Relaxed point defects in Sr3Al2O5Cu2Se2 (I4/mmm)

Each is one defect in a periodic cell, named by the atoms that it adds and removes. Nearby atoms may have rearranged, and its site needn't be the most stable one. Unless it was free, the lattice is the bulk crystal's, which may come from another functional.

Cu in place of one Se atom (Al18Cu19O45Se17Sr27, charge -3, atomic moments summing to 1.1 μB), relaxed in r2SCAN:
126
Lattice="11.4686 0 0 0 11.4686 0 5.7343 5.7343 13.7523" pbc="T T T"
Sr 1.889 1.889 0.073
Sr 9.58 1.889 0.072
Sr 1.89 9.579 0.072
Sr 9.579 9.579 0.072
O 11.469 11.469 0.099
Al 3.828 3.828 1.77
Al 7.641 3.827 1.771
Al 11.469 3.853 1.77
Al 3.828 7.641 1.77
Al 7.641 7.64 1.769
Al 11.469 7.616 1.77
Al 3.854 11.468 1.77
Al 7.616 11.469 1.77
O 11.469 2.005 1.982
O 3.85 9.538 2.05
O 7.62 9.538 2.05
O 11.469 9.465 1.983
O 2.005 11.468 1.983
O 9.465 11.469 1.982
Al 11.469 11.469 2.013
O 3.85 1.932 2.051
O 7.621 1.931 2.051
O 1.931 3.849 2.05
O 5.735 3.838 2.071
O 9.538 3.849 2.051
O 3.839 5.734 2.071
O 7.631 5.734 2.071
O 11.469 5.735 2.104
O 1.931 7.62 2.051
O 5.735 7.63 2.071
O 9.538 7.62 2.05
O 5.735 11.469 2.104
Sr 1.883 1.884 3.708
Sr 5.735 1.923 3.72
Sr 9.587 1.883 3.71
Sr 1.923 5.736 3.719
Sr 5.735 5.735 3.716
Sr 9.547 5.735 3.719
Sr 5.734 9.547 3.719
Sr 1.883 9.588 3.711
Sr 9.586 9.587 3.709
Cu 11.469 11.47 4.876
Se 3.818 3.818 5.308
Se 7.657 3.818 5.309
Se 11.472 3.854 5.279
Se 11.471 7.619 5.28
Se 3.818 7.657 5.308
Se 7.655 7.655 5.308
Se 3.852 11.472 5.279
Se 7.616 11.47 5.28
Cu 11.465 9.748 6.616
Cu 9.746 11.467 6.615
Cu 13.191 11.475 6.616
Cu 11.471 13.192 6.616
Cu 9.608 3.742 6.898
Cu 13.331 3.738 6.9
Cu 5.737 3.813 6.877
Cu 3.813 5.738 6.877
Cu 7.65 5.735 6.878
Cu 11.466 5.735 6.882
Cu 5.735 7.649 6.877
Cu 9.608 7.723 6.899
Cu 13.333 7.72 6.901
Cu 3.741 9.61 6.897
Cu 7.725 9.608 6.9
Cu 5.733 11.465 6.882
Cu 3.74 13.332 6.899
Cu 7.72 13.333 6.901
Se 5.731 5.73 8.482
Se 9.545 5.73 8.459
Se 13.386 5.73 8.458
Se 5.73 9.544 8.458
Se 13.387 9.547 8.546
Se 5.731 13.385 8.458
Se 9.55 13.384 8.543
Se 9.545 9.543 8.553
Se 13.391 13.389 8.556
Sr 11.468 7.649 10.024
Sr 7.65 11.468 10.024
Sr 11.468 11.467 9.974
Sr 15.286 11.466 10.024
Sr 11.467 15.284 10.025
Sr 7.638 7.638 10.071
Sr 15.296 7.639 10.069
Sr 7.64 15.295 10.069
Sr 15.298 15.297 10.072
O 11.468 5.734 11.639
O 5.734 11.468 11.639
O 7.644 5.734 11.736
O 15.293 5.734 11.736
O 5.734 7.643 11.736
O 9.557 7.636 11.694
O 13.379 7.637 11.694
O 7.637 9.557 11.694
O 11.468 9.554 11.683
O 15.299 9.557 11.695
O 9.554 11.467 11.682
O 13.381 11.467 11.682
O 7.637 13.378 11.694
O 11.468 13.381 11.682
O 15.3 13.379 11.696
O 5.734 15.293 11.736
O 9.557 15.299 11.695
O 13.379 15.299 11.696
Al 9.569 5.734 11.98
Al 13.368 5.734 11.98
Al 5.734 9.569 11.98
Al 9.552 9.552 11.955
Al 13.384 9.552 11.956
Al 5.734 13.368 11.98
Al 9.552 13.384 11.955
Al 13.384 13.384 11.955
Al 5.735 5.734 12.066
O 9.639 5.735 13.746
O 13.298 5.735 13.746
Sr 11.469 7.661 13.739
O 5.735 9.639 13.746
O 9.569 9.568 13.74
O 13.369 9.568 13.741
Sr 7.662 11.468 13.739
Sr 11.468 11.468 13.712
Sr 15.276 11.468 13.739
O 5.735 13.299 13.746
O 9.569 13.368 13.741
O 13.368 13.367 13.74
Sr 11.469 15.275 13.739

Cu in place of one Se atom (Al18Cu19O45Se17Sr27, charge -2, atomic moments summing to 0.5 μB), loosely relaxed in r2SCAN:
126
Lattice="11.4686 0 0 0 11.4686 0 5.7343 5.7343 13.7523" pbc="T T T"
Sr 1.889 1.889 0.063
Sr 9.579 1.89 0.062
Sr 1.89 9.579 0.062
Sr 9.579 9.58 0.062
O 11.469 11.469 0.086
Al 3.826 3.826 1.778
Al 7.641 3.828 1.769
Al 11.471 3.85 1.768
Al 3.828 7.64 1.769
Al 7.643 7.642 1.777
Al 11.467 7.619 1.767
Al 3.85 11.47 1.768
Al 7.619 11.467 1.767
O 7.621 1.927 2.048
O 11.468 1.996 1.991
O 9.543 3.848 2.048
O 1.927 7.621 2.048
O 3.849 9.543 2.048
O 11.47 9.473 1.991
O 1.996 11.467 1.991
O 9.473 11.469 1.99
Al 11.469 11.468 1.984
O 3.845 1.927 2.064
O 1.927 3.844 2.064
O 5.735 3.837 2.069
O 3.837 5.735 2.069
O 7.633 5.735 2.069
O 11.47 5.735 2.108
O 5.735 7.633 2.068
O 9.543 7.625 2.063
O 7.625 9.543 2.062
O 5.735 11.469 2.107
Sr 1.88 1.881 3.694
Sr 5.739 1.924 3.716
Sr 9.57 1.899 3.701
Sr 1.924 5.739 3.717
Sr 5.736 5.736 3.712
Sr 9.547 5.733 3.716
Sr 5.733 9.547 3.715
Sr 1.899 9.57 3.702
Sr 9.588 9.589 3.694
Cu 11.466 11.468 4.94
Se 3.824 3.825 5.292
Se 7.66 3.817 5.308
Se 11.48 3.812 5.312
Se 3.816 7.66 5.308
Se 7.65 7.651 5.289
Se 11.463 7.659 5.311
Se 3.811 11.48 5.311
Se 7.658 11.463 5.313
Cu 11.511 9.749 6.718
Cu 13.186 11.421 6.715
Cu 9.748 11.512 6.718
Cu 11.421 13.187 6.716
Cu 5.739 3.817 6.872
Cu 9.586 3.771 6.903
Cu 13.373 3.799 6.886
Cu 3.818 5.739 6.871
Cu 7.648 5.736 6.872
Cu 11.467 5.736 6.865
Cu 5.736 7.647 6.872
Cu 9.566 7.663 6.883
Cu 13.354 7.697 6.902
Cu 3.771 9.587 6.902
Cu 7.664 9.566 6.884
Cu 5.734 11.465 6.865
Cu 3.8 13.373 6.884
Cu 7.697 13.355 6.904
Se 9.562 9.56 8.448
Se 13.371 13.367 8.448
Se 5.732 5.731 8.464
Se 9.546 5.732 8.461
Se 13.387 5.732 8.459
Se 5.732 9.545 8.46
Se 5.733 13.385 8.459
Se 13.403 9.532 8.558
Se 9.535 13.401 8.559
Sr 11.464 7.648 10.023
Sr 7.648 11.463 10.023
Sr 11.468 11.466 9.985
Sr 15.287 11.469 10.024
Sr 11.47 15.288 10.024
Sr 7.642 7.642 10.059
Sr 15.306 7.63 10.073
Sr 7.631 15.306 10.073
Sr 15.293 15.293 10.059
O 11.468 5.734 11.636
O 5.733 11.467 11.635
O 7.645 5.739 11.728
O 15.291 5.73 11.728
O 5.738 7.645 11.728
O 9.557 7.645 11.677
O 13.378 7.637 11.69
O 7.645 9.557 11.677
O 11.465 9.555 11.674
O 15.298 9.557 11.691
O 9.555 11.465 11.674
O 13.38 11.47 11.674
O 7.637 13.378 11.689
O 11.471 13.38 11.674
O 15.291 13.378 11.676
O 5.729 15.291 11.728
O 9.558 15.298 11.691
O 13.378 15.291 11.677
Al 9.569 5.736 11.975
Al 13.366 5.732 11.974
Al 5.735 9.57 11.975
Al 9.554 9.554 11.966
Al 13.384 9.551 11.955
Al 5.732 13.367 11.974
Al 9.551 13.384 11.955
Al 13.382 13.382 11.965
Al 5.734 5.734 12.054
O 9.635 5.744 13.743
Sr 11.472 7.66 13.739
O 5.744 9.635 13.743
O 9.564 9.564 13.747
O 13.367 9.569 13.739
Sr 7.661 11.472 13.738
Sr 11.468 11.468 13.718
Sr 15.276 11.465 13.738
O 17.194 13.302 13.743
O 9.57 13.367 13.739
O 13.373 13.372 13.746
Sr 11.465 15.276 13.738
O 13.302 17.193 13.743

Cu in place of one Sr atom (Al18Cu19O45Se18Sr26, charge -1), relaxed in r2SCAN:
126
Lattice="11.4686 0 0 0 11.4686 0 5.7343 5.7343 13.7523" pbc="T T T"
O 3.803 3.803 0
O 3.801 7.665 0
O 7.666 7.664 -0.001
Al 3.819 3.818 1.773
Al 7.65 3.818 1.772
Al 11.469 3.822 1.766
Al 7.651 7.649 1.772
Al 11.469 7.645 1.766
Al 3.818 7.65 1.773
Al 3.823 11.468 1.766
Al 7.646 11.468 1.765
Al 11.468 11.468 1.758
O 3.822 1.908 2.068
O 7.648 1.908 2.068
O 11.469 1.91 2.051
O 1.908 3.821 2.068
O 5.735 3.821 2.06
O 9.561 3.821 2.068
O 3.821 5.734 2.06
O 7.648 5.734 2.06
O 11.47 5.734 2.059
O 1.908 7.647 2.069
O 5.735 7.648 2.058
O 9.561 7.647 2.068
O 3.822 9.561 2.068
O 7.648 9.561 2.067
O 11.469 9.557 2.05
O 1.911 11.468 2.051
O 5.735 11.468 2.059
O 9.558 11.468 2.051
Sr 1.911 1.91 3.707
Sr 5.735 1.911 3.709
Sr 9.56 1.91 3.706
Sr 1.913 5.736 3.71
Sr 5.736 5.736 3.705
Sr 9.559 5.735 3.709
Sr 1.912 9.559 3.708
Sr 5.735 9.557 3.709
Sr 9.559 9.558 3.707
Se 3.824 3.824 5.289
Se 7.652 3.822 5.29
Se 11.473 3.827 5.287
Se 11.472 7.647 5.288
Se 3.824 7.651 5.288
Se 7.652 7.652 5.288
Se 3.827 11.474 5.287
Se 7.647 11.472 5.288
Se 11.471 11.471 5.26
Cu 5.738 3.807 6.872
Cu 9.559 3.782 6.912
Cu 13.387 3.785 6.912
Cu 3.808 5.737 6.872
Cu 7.657 5.736 6.872
Cu 11.467 5.737 6.867
Cu 5.737 7.655 6.871
Cu 9.558 7.684 6.912
Cu 13.386 7.683 6.911
Cu 3.786 9.557 6.909
Cu 7.685 9.556 6.913
Cu 11.47 9.567 6.86
Cu 5.738 11.465 6.867
Cu 9.567 11.468 6.858
Cu 13.376 11.469 6.86
Cu 3.786 13.385 6.912
Cu 7.688 13.384 6.914
Cu 11.47 13.376 6.858
Se 5.731 5.73 8.448
Se 9.565 5.733 8.454
Se 13.366 5.733 8.456
Se 5.734 9.564 8.455
Se 9.602 9.602 8.474
Se 13.339 9.598 8.471
Se 9.604 13.334 8.475
Se 13.339 13.338 8.475
Se 5.735 13.365 8.455
Sr 7.657 7.657 10.018
Sr 11.471 7.704 10.025
Sr 15.274 7.658 10.019
Sr 7.703 11.467 10.026
Sr 15.231 11.466 10.026
Sr 11.467 15.232 10.026
Sr 7.658 15.275 10.019
Sr 15.276 15.276 10.019
Cu 11.459 11.484 10.549
O 7.647 5.733 11.662
O 11.467 5.733 11.661
O 15.286 5.733 11.662
O 5.732 7.648 11.662
O 9.56 7.648 11.669
O 13.374 7.649 11.671
O 7.65 9.56 11.67
O 11.467 9.561 11.738
O 15.285 9.56 11.671
O 5.733 11.467 11.661
O 9.561 11.469 11.738
O 13.372 11.469 11.735
O 7.649 13.375 11.671
O 11.467 13.377 11.74
O 15.286 13.374 11.67
O 5.732 15.286 11.662
O 9.559 15.286 11.671
O 13.375 15.285 11.67
Al 5.733 5.733 11.949
Al 9.567 5.733 11.953
Al 13.367 5.733 11.952
Al 5.733 9.568 11.953
Al 9.573 9.572 11.967
Al 13.361 9.573 11.965
Al 5.733 13.367 11.953
Al 9.57 13.365 11.967
Al 13.365 13.364 11.966
O 5.734 5.734 13.73
O 9.559 5.734 13.737
O 13.378 5.734 13.737
Sr 7.647 7.647 13.722
Sr 15.289 7.647 13.722
Sr 11.468 7.65 13.737
O 5.734 9.558 13.737
Sr 7.65 11.467 13.738
Sr 11.468 11.468 13.736
Sr 15.287 11.467 13.737
O 5.734 13.377 13.737
Sr 7.646 15.29 13.723
Sr 11.468 15.286 13.738
Sr 15.29 15.29 13.723
O 13.399 9.538 13.751

Cu in place of one Al atom (Al17Cu19O45Se18Sr27, charge -2), relaxed in r2SCAN:
126
Lattice="11.4686 0 0 0 11.4686 0 5.7343 5.7343 13.7523" pbc="T T T"
Sr 1.837 1.836 0.141
Sr 9.632 1.836 0.14
Sr 1.838 9.631 0.138
Sr 9.63 9.631 0.138
Al 3.844 3.843 1.756
Al 7.627 3.843 1.755
Al 11.47 3.904 1.775
Al 3.844 7.626 1.755
Al 7.627 7.627 1.756
Al 11.47 7.565 1.773
Al 3.904 11.469 1.775
Al 7.565 11.469 1.774
O 3.884 1.964 2.036
O 7.588 1.964 2.037
O 1.964 3.882 2.037
O 9.507 3.882 2.037
O 1.964 7.587 2.036
O 9.508 7.588 2.038
O 3.884 9.506 2.036
O 7.589 9.507 2.038
Cu 11.47 11.463 2.007
O 11.47 2.148 2.132
O 5.735 3.858 2.073
O 3.859 5.735 2.073
O 7.613 5.735 2.074
O 11.471 5.735 2.129
O 5.736 7.612 2.074
O 11.471 9.321 2.132
O 2.149 11.469 2.133
O 5.735 11.47 2.129
O 9.321 11.47 2.132
Sr 1.896 1.894 3.654
Sr 5.735 1.944 3.714
Sr 9.577 1.893 3.653
Sr 1.946 5.736 3.714
Sr 5.735 5.735 3.713
Sr 9.529 5.736 3.713
Sr 5.735 9.529 3.713
Sr 1.896 9.576 3.654
Sr 9.578 9.578 3.653
Se 3.818 3.819 5.303
Se 7.655 3.82 5.304
Se 11.471 3.833 5.307
Se 11.472 7.641 5.309
Se 3.82 7.654 5.303
Se 7.654 7.653 5.304
Se 3.834 11.472 5.308
Se 7.64 11.474 5.307
Se 11.472 11.472 5.34
Cu 5.736 3.822 6.874
Cu 9.566 3.818 6.879
Cu 13.373 3.82 6.881
Cu 3.822 5.735 6.875
Cu 7.641 5.735 6.875
Cu 11.465 5.735 6.879
Cu 5.735 7.641 6.875
Cu 9.565 7.642 6.88
Cu 13.374 7.644 6.88
Cu 3.819 9.566 6.879
Cu 7.643 9.566 6.878
Cu 11.465 9.558 6.886
Cu 5.736 11.466 6.879
Cu 9.557 11.465 6.886
Cu 13.382 11.466 6.885
Cu 3.82 13.374 6.881
Cu 7.645 13.374 6.88
Cu 11.466 13.382 6.886
Se 5.731 5.73 8.465
Se 9.545 5.728 8.463
Se 13.383 5.731 8.463
Se 5.729 9.545 8.462
Se 9.546 9.544 8.469
Se 13.383 9.546 8.47
Se 5.732 13.383 8.462
Se 9.548 13.382 8.47
Se 13.384 13.383 8.471
Sr 11.467 7.641 10.028
Sr 7.641 11.466 10.028
Sr 11.467 11.466 10.03
Sr 15.291 11.467 10.028
Sr 11.468 15.291 10.028
Sr 7.643 7.645 10.061
Sr 15.29 7.645 10.061
Sr 7.643 15.29 10.061
Sr 15.29 15.29 10.061
O 11.467 5.733 11.635
O 5.732 11.467 11.636
O 7.662 5.733 11.654
O 15.274 5.733 11.655
O 9.566 7.647 11.665
O 13.368 7.646 11.666
O 5.732 7.661 11.655
O 7.647 9.567 11.667
O 11.467 9.556 11.651
O 15.288 9.567 11.667
O 9.556 11.467 11.65
O 13.378 11.467 11.651
O 7.647 13.368 11.666
O 11.467 13.378 11.651
O 15.287 13.368 11.666
O 5.733 15.273 11.655
O 9.566 15.288 11.666
O 13.368 15.287 11.666
Al 5.734 5.734 11.954
Al 9.559 5.734 11.969
Al 13.376 5.733 11.968
Al 9.546 9.546 11.96
Al 13.389 9.546 11.96
Al 5.733 9.559 11.969
Al 5.733 13.376 11.967
Al 9.546 13.389 11.96
Al 13.388 13.388 11.961
O 5.735 5.733 13.691
O 9.622 5.735 13.742
O 13.315 5.734 13.741
Sr 11.468 7.677 13.724
O 5.735 9.622 13.742
O 9.587 9.587 13.729
O 13.35 9.587 13.728
Sr 7.677 11.468 13.724
Sr 11.469 11.468 13.724
Sr 15.26 11.469 13.725
O 5.735 13.315 13.74
O 9.587 13.35 13.728
O 13.35 13.35 13.729
Sr 11.468 15.26 13.724

Cu in place of one Al atom (Al17Cu19O45Se18Sr27, charge -1, atomic moments summing to 1 μB), loosely relaxed in r2SCAN:
126
Lattice="11.4686 0 0 0 11.4686 0 5.7343 5.7343 13.7523" pbc="T T T"
Sr 1.856 1.856 0.079
Sr 9.613 1.855 0.078
Sr 1.856 9.613 0.078
Sr 9.613 9.613 0.078
Al 3.834 3.834 1.765
Al 7.636 3.833 1.765
Al 11.469 3.868 1.779
Al 3.834 7.635 1.765
Al 7.636 7.635 1.765
Al 11.47 7.602 1.779
Al 3.868 11.468 1.779
Al 7.603 11.469 1.779
Cu 11.471 11.471 1.997
O 3.855 1.942 2.057
O 7.617 1.941 2.056
O 11.471 2.055 2.121
O 5.735 3.842 2.071
O 1.942 3.854 2.057
O 9.528 3.853 2.056
O 3.843 5.735 2.071
O 7.628 5.735 2.07
O 11.47 5.735 2.099
O 1.942 7.616 2.056
O 5.735 7.627 2.07
O 9.528 7.616 2.055
O 11.47 9.416 2.12
O 3.855 9.528 2.056
O 7.617 9.528 2.055
O 2.056 11.47 2.121
O 5.735 11.469 2.099
O 9.416 11.469 2.12
Sr 1.911 1.911 3.695
Sr 5.737 1.932 3.71
Sr 9.561 1.91 3.694
Sr 1.933 5.737 3.709
Sr 5.737 5.736 3.704
Sr 9.538 5.737 3.709
Sr 5.737 9.538 3.709
Sr 1.911 9.561 3.694
Sr 9.561 9.561 3.693
Se 3.828 3.828 5.299
Se 7.646 3.829 5.299
Se 11.472 3.834 5.296
Se 3.829 7.646 5.299
Se 7.646 7.646 5.299
Se 11.471 7.64 5.296
Se 3.835 11.472 5.297
Se 7.64 11.471 5.296
Se 11.472 11.472 5.306
Cu 5.736 3.823 6.882
Cu 9.561 3.819 6.877
Cu 13.379 3.82 6.878
Cu 3.824 5.735 6.882
Cu 7.64 5.736 6.883
Cu 11.466 5.735 6.877
Cu 5.736 7.639 6.883
Cu 9.561 7.642 6.877
Cu 13.379 7.643 6.877
Cu 3.82 9.561 6.877
Cu 7.643 9.561 6.877
Cu 11.466 9.556 6.872
Cu 5.736 11.466 6.877
Cu 9.556 11.465 6.873
Cu 13.384 11.465 6.872
Cu 3.821 13.379 6.878
Cu 7.644 13.379 6.878
Cu 11.466 13.384 6.872
Se 5.731 5.73 8.47
Se 9.552 5.729 8.459
Se 13.378 5.731 8.46
Se 5.731 9.551 8.459
Se 9.553 9.552 8.459
Se 13.378 9.553 8.459
Se 5.731 13.378 8.46
Se 9.554 13.377 8.459
Se 13.377 13.376 8.459
Sr 7.646 7.647 10.046
Sr 11.467 7.642 10.035
Sr 15.287 7.647 10.045
Sr 7.642 11.466 10.035
Sr 11.466 11.466 10.043
Sr 15.291 11.466 10.035
Sr 7.647 15.286 10.046
Sr 11.466 15.29 10.035
Sr 15.287 15.286 10.046
O 7.66 5.733 11.645
O 15.275 5.733 11.646
O 5.732 7.659 11.646
O 5.733 15.275 11.645
O 11.467 5.733 11.658
O 9.561 7.646 11.673
O 13.372 7.646 11.673
O 7.647 9.562 11.673
O 11.467 9.554 11.666
O 15.288 9.561 11.673
O 5.732 11.467 11.658
O 9.554 11.467 11.666
O 13.38 11.467 11.665
O 7.646 13.372 11.673
O 11.467 13.38 11.665
O 15.288 13.372 11.672
O 9.561 15.288 11.673
O 13.372 15.287 11.672
Al 5.733 5.733 11.941
Al 9.555 5.733 11.969
Al 13.38 5.733 11.969
Al 9.547 9.547 11.969
Al 13.387 9.547 11.968
Al 5.733 9.555 11.969
Al 5.733 13.38 11.969
Al 9.547 13.387 11.968
Al 13.387 13.387 11.968
O 5.735 5.733 13.682
O 9.586 5.734 13.747
O 13.35 5.734 13.747
Sr 11.468 7.665 13.733
O 5.734 9.586 13.747
O 9.573 9.572 13.74
O 13.364 9.572 13.74
Sr 7.665 11.468 13.733
Sr 11.468 11.468 13.731
Sr 15.271 11.468 13.732
O 5.734 13.35 13.747
O 9.572 13.364 13.74
O 13.364 13.364 13.74
Sr 11.468 15.271 13.732

Al in place of one O atom (Al19Cu18O44Se18Sr27, charge +1), loosely relaxed in r2SCAN:
126
Lattice="11.4686 0 0 0 11.4686 0 5.7343 5.7343 13.7523" pbc="T T T"
O 0.056 0.029 0.01
Sr 5.79 5.749 0.006
Al 11.772 4.039 1.588
Al 3.872 3.832 1.731
Al 3.827 7.644 1.745
Al 11.456 7.639 1.737
Al 3.853 11.447 1.728
Al 7.576 11.534 1.667
O 7.318 1.85 1.816
Al 7.559 3.687 1.796
Al 7.72 7.631 1.754
Al 11.621 11.332 1.801
O 9.482 11.885 1.921
O 3.847 1.902 2.004
O 2.026 3.83 2.03
O 7.739 5.67 2.022
O 11.438 5.746 2.041
O 3.845 5.786 2.046
O 1.882 7.643 2.033
O 5.828 7.651 2.036
O 7.757 9.646 2.041
O 1.987 11.449 2.023
O 5.709 3.878 2.091
O 9.575 7.648 2.079
O 3.815 9.499 2.052
O 11.428 9.553 2.056
O 5.687 11.366 2.052
Al 10.374 2.06 2.294
O 9.11 3.303 2.767
Sr 1.882 1.874 3.71
Sr 5.705 1.877 3.677
Sr 9.545 5.615 3.717
Sr 1.943 5.757 3.711
Sr 5.766 5.756 3.694
Sr 1.934 9.526 3.722
Sr 5.756 9.534 3.672
Sr 9.559 9.627 3.718
Sr 9.386 13.363 4.796
Se 3.803 3.818 5.251
Se 3.846 7.642 5.294
Se 7.689 7.641 5.26
Se 11.469 7.629 5.259
Se 3.798 11.454 5.269
Se 11.519 3.843 5.383
Se 7.492 3.908 5.529
Se 7.515 11.356 5.454
Se 11.503 11.374 5.479
Cu 3.788 13.379 6.826
Cu 13.442 3.829 6.916
Cu 3.823 5.734 6.863
Cu 11.495 5.789 6.911
Cu 5.752 7.644 6.862
Cu 9.593 7.638 6.856
Cu 13.385 7.641 6.856
Cu 3.821 9.543 6.871
Cu 5.562 3.811 6.989
Cu 9.561 4.013 6.956
Cu 7.665 5.872 6.979
Cu 7.67 9.42 6.967
Cu 11.491 9.458 6.966
Cu 9.547 11.271 7.005
Cu 5.581 11.476 6.969
Cu 13.45 11.45 6.959
Cu 7.427 13.354 7.005
Cu 11.631 13.366 6.959
Se 9.554 13.384 8.327
Se 13.404 5.745 8.47
Se 5.724 5.759 8.489
Se 9.588 5.792 8.534
Se 5.734 9.543 8.476
Se 13.417 9.528 8.494
Se 13.439 13.389 8.522
Se 9.576 9.483 8.556
Se 5.652 13.381 8.555
Sr 7.653 7.64 10.017
Sr 15.312 7.647 9.967
Sr 11.502 7.653 10.016
Sr 7.68 11.498 9.965
Sr 11.493 11.478 10.003
Sr 15.291 11.463 10.011
Sr 7.66 15.29 9.997
Sr 11.473 15.275 9.975
Sr 15.312 15.313 10.024
O 11.469 5.724 11.595
O 13.389 7.641 11.638
O 7.701 9.582 11.576
O 15.321 9.566 11.649
O 5.762 11.513 11.553
O 9.59 11.497 11.63
O 11.499 13.386 11.644
O 9.578 15.28 11.621
O 13.389 15.284 11.603
O 7.67 5.73 11.658
O 15.317 5.735 11.661
O 9.574 7.646 11.673
O 5.762 7.662 11.679
O 11.502 9.569 11.667
O 13.399 11.477 11.675
O 7.681 13.394 11.66
O 15.301 13.391 11.668
O 5.761 15.302 11.673
Al 9.589 5.711 11.914
Al 13.339 5.685 11.887
Al 5.799 9.617 11.863
Al 9.595 9.58 11.914
Al 5.743 13.392 11.919
Al 9.614 13.397 11.926
Al 13.394 13.395 11.932
Al 5.782 5.723 11.959
Al 13.383 9.59 11.953
Sr 15.209 7.599 13.356
Sr 7.729 7.646 13.614
O 5.919 9.776 13.605
Sr 15.296 11.502 13.64
Sr 7.752 11.562 13.578
O 13.335 17.129 13.648
Sr 11.442 7.628 13.658
O 9.591 9.597 13.7
O 13.475 9.563 13.748
O 5.738 13.378 13.707
O 9.602 13.393 13.713
O 13.421 13.406 13.721
Sr 7.697 15.262 13.672
Sr 11.492 15.267 13.742
Sr 15.285 15.306 13.69
O 9.585 17.161 13.696

Al in place of one O atom (Al19Cu18O44Se18Sr27, charge +3), loosely relaxed in r2SCAN:
126
Lattice="11.4686 0 0 0 11.4686 0 5.7343 5.7343 13.7523" pbc="T T T"
Al 7.416 3.714 1.732
Al 3.798 3.832 1.733
Al 11.698 4.188 1.693
Al 3.836 7.644 1.74
Al 11.478 7.649 1.731
Al 11.7 11.11 1.689
Al 3.809 11.453 1.733
Al 7.445 11.578 1.738
Al 7.688 7.661 1.756
O 3.735 1.908 2.027
O 5.646 3.758 2.042
O 3.876 5.768 2.041
O 1.943 7.651 1.999
O 3.893 9.519 2.039
O 5.664 11.537 2.042
O 1.939 3.911 2.101
O 7.752 5.477 2.069
O 11.442 5.861 2.1
O 5.877 7.641 2.077
O 9.479 7.646 2.083
O 11.437 9.437 2.106
O 7.744 9.791 2.058
O 1.955 11.356 2.086
O 7.712 1.923 2.228
Al 10.833 1.888 2.209
O 10.01 11.817 2.208
O 10.086 3.456 2.263
Sr 5.751 5.737 3.7
Sr 5.75 9.556 3.701
Sr 1.978 1.906 3.794
Sr 5.641 1.91 3.774
Sr 9.556 5.697 3.752
Sr 1.972 5.809 3.765
Sr 1.973 9.485 3.761
Sr 9.552 9.6 3.751
Sr 9.271 1.92 4.446
Se 3.81 3.849 5.305
Se 11.485 3.835 5.326
Se 3.868 7.649 5.302
Se 7.663 7.651 5.254
Se 11.475 7.654 5.28
Se 3.805 11.441 5.305
Se 11.477 11.471 5.311
Se 7.531 11.395 5.432
Se 7.527 3.914 5.45
Cu 13.373 3.826 6.904
Cu 9.571 3.901 6.937
Cu 3.818 5.758 6.898
Cu 11.475 5.763 6.881
Cu 5.759 7.644 6.881
Cu 9.572 7.646 6.862
Cu 13.387 7.644 6.864
Cu 3.816 9.535 6.899
Cu 7.651 9.456 6.944
Cu 11.47 9.542 6.877
Cu 9.566 11.395 6.93
Cu 13.362 11.461 6.895
Cu 3.779 13.379 6.867
Cu 11.509 13.382 6.93
Cu 5.606 3.819 6.985
Cu 7.657 5.848 6.956
Cu 5.612 11.472 6.978
Cu 7.52 13.38 6.977
Se 9.544 13.377 8.415
Se 5.725 5.748 8.491
Se 13.376 5.738 8.463
Se 9.574 5.756 8.492
Se 5.725 9.543 8.486
Se 9.566 9.537 8.484
Se 13.371 9.548 8.458
Se 5.675 13.377 8.521
Se 13.388 13.374 8.488
Sr 7.637 7.647 10.003
Sr 11.465 7.647 9.986
Sr 15.299 7.647 9.954
Sr 7.649 11.482 9.975
Sr 11.474 11.463 9.993
Sr 15.271 11.454 10.011
Sr 7.65 15.276 9.972
Sr 11.477 15.295 9.991
Sr 15.271 15.303 10.009
O 7.651 5.713 11.626
O 13.383 7.647 11.601
O 7.649 9.578 11.628
O 5.731 11.494 11.623
O 9.573 11.481 11.641
O 11.496 13.379 11.63
O 5.73 15.265 11.613
O 9.574 15.278 11.637
O 11.461 5.744 11.672
O 15.298 5.736 11.675
O 5.745 7.645 11.715
O 9.542 7.645 11.67
O 11.457 9.547 11.673
O 15.299 9.556 11.676
O 13.369 11.441 11.714
O 7.673 13.381 11.679
O 15.252 13.378 11.668
O 13.371 15.317 11.715
Al 5.766 5.686 11.921
Al 9.549 5.716 11.914
Al 13.347 5.738 11.937
Al 5.764 9.604 11.926
Al 9.545 9.573 11.916
Al 13.344 9.553 11.937
Al 5.714 13.382 11.918
Al 9.608 13.381 11.904
Al 13.366 13.38 11.945
Sr 15.232 7.645 13.366
Sr 7.671 7.64 13.634
Sr 11.355 7.642 13.598
Sr 15.245 11.489 13.643
Sr 7.728 11.557 13.58
Sr 7.733 15.205 13.582
Sr 15.249 15.277 13.639
O 13.396 5.865 13.74
O 13.391 9.429 13.739
O 9.518 9.58 13.705
O 5.793 9.677 13.721
Sr 11.461 11.477 13.687
O 9.639 13.379 13.704
O 13.38 13.378 13.74
O 17.168 13.385 13.707
Sr 11.465 15.286 13.69
O 5.799 17.067 13.713
O 9.53 17.176 13.704
